Relaxed surfaces of NaAu2Zn3 (P6/mmm)

Miller indices refer to the conventional cell with roughly a = 5.4 Å, c = 4.2 Å. A slab's termination, or an adsorbate's site, needn't be the most stable one. Unless it was free, the lattice is the bulk crystal's, which may come from another functional.

A (10-10) slab (4 Au, 2 Na and 6 Zn atoms), relaxed in RPBE with the first 5 atoms held:
12
Lattice="4.3001 0 0 0 5.6535 0 0 0 22.9801" pbc="T T F"
Zn 2.15 1.413 9.858
Zn 2.15 4.24 9.858
Au 0 0 10.674
Zn 2.15 0 12.306
Na 0 2.827 12.306
Zn 2.15 2.827 7.401
Na 0 0 7.509
Au 0 2.827 8.939
Au 0 0 13.986
Zn 2.15 1.393 14.871
Zn 2.15 4.261 14.871
Au 0 2.827 15.247

A (10-10) slab (4 Au, 2 Na and 6 Zn atoms), relaxed in RPBE with the first 6 atoms held:
12
Lattice="4.3001 0 0 0 5.6535 0 0 0 22.9801" pbc="T T F"
Zn 2.15 2.827 6.151
Na 0 0 6.259
Au 0 2.827 7.689
Zn 2.15 1.413 8.608
Zn 2.15 4.24 8.608
Au 0 0 9.424
Na 0 2.827 10.921
Zn 2.15 0 11.091
Au 0 0 12.743
Zn 2.15 1.396 13.609
Zn 2.15 4.257 13.609
Au 0 2.827 13.916

A (10-10) slab with C added as an adsorbate (8 Au, 1 C, 4 Na and 12 Zn atoms), relaxed in RPBE with the first 12 atoms held:
25
Lattice="4.3001 5.6535 0 -4.3001 5.6535 0 0 0 22.9801" pbc="T T F"
Au 0 2.827 6.483
Au 0 8.48 6.483
Zn -2.15 4.261 6.859
Zn 2.15 4.261 6.859
Zn -2.15 7.046 6.859
Zn 2.15 7.046 6.859
Au 0 0 7.744
Au 0 5.653 7.744
Na 0 2.827 9.424
Zn -2.15 5.653 9.424
Zn 2.15 5.653 9.424
Na 0 8.48 9.424
Au 0 0.086 11.033
Au 0 5.567 11.033
Zn -2.324 4.161 11.859
Zn 2.324 4.161 11.859
Zn -1.976 7.146 11.859
Zn 1.976 7.146 11.859
Au 0 2.827 12.35
Au 0 8.48 13.358
Na 0 0.156 14.353
Na 0 5.497 14.353
Zn -1.953 2.827 14.486
Zn 1.953 2.827 14.486
C 0 2.827 14.625

A (10-10) slab with C added as an adsorbate (8 Au, 1 C, 4 Na and 12 Zn atoms), relaxed in RPBE with the first 12 atoms held:
25
Lattice="4.3001 5.6535 0 -4.3001 5.6535 0 0 0 22.9801" pbc="T T F"
Au 0 2.827 6.483
Au 0 8.48 6.483
Zn -2.15 4.261 6.859
Zn 2.15 4.261 6.859
Zn -2.15 7.046 6.859
Zn 2.15 7.046 6.859
Au 0 0 7.744
Au 0 5.653 7.744
Na 0 2.827 9.424
Zn -2.15 5.653 9.424
Zn 2.15 5.653 9.424
Na 0 8.48 9.424
Au -0.031 5.597 11.002
Au 0.031 11.25 11.002
Zn 2.15 3.958 11.413
Zn -2.15 7.053 11.909
Zn -2.15 4.234 12.154
Zn 2.15 6.624 12.265
Au 0.098 2.992 12.859
Au -0.098 8.645 12.859
Zn 2.15 4.238 14.122
C 2.15 6.2 14.309
Na -3.965 5.897 14.388
Na -0.335 5.897 14.388
Zn 2.15 8.173 14.398

A (10-10) slab (8 Au, 4 Na and 12 Zn atoms), relaxed in RPBE with the first 12 atoms held:
24
Lattice="4.3001 5.6535 0 -4.3001 5.6535 0 0 0 22.9801" pbc="T T F"
Au 0 2.827 6.483
Au 0 8.48 6.483
Zn -2.15 4.261 6.859
Zn 2.15 4.261 6.859
Zn -2.15 7.046 6.859
Zn 2.15 7.046 6.859
Au 0 0 7.744
Au 0 5.653 7.744
Na 0 2.827 9.424
Zn -2.15 5.653 9.424
Zn 2.15 5.653 9.424
Na 0 8.48 9.424
Au 0 0.016 11.036
Au 0 5.638 11.036
Zn -2.154 4.218 11.807
Zn 2.154 4.218 11.807
Zn -2.146 7.089 11.807
Zn 2.146 7.089 11.807
Au 0 2.827 12.783
Au 0 8.48 12.773
Na 0 0.002 14.182
Na 0 5.652 14.182
Zn -2.145 8.48 14.306
Zn 2.145 8.48 14.306
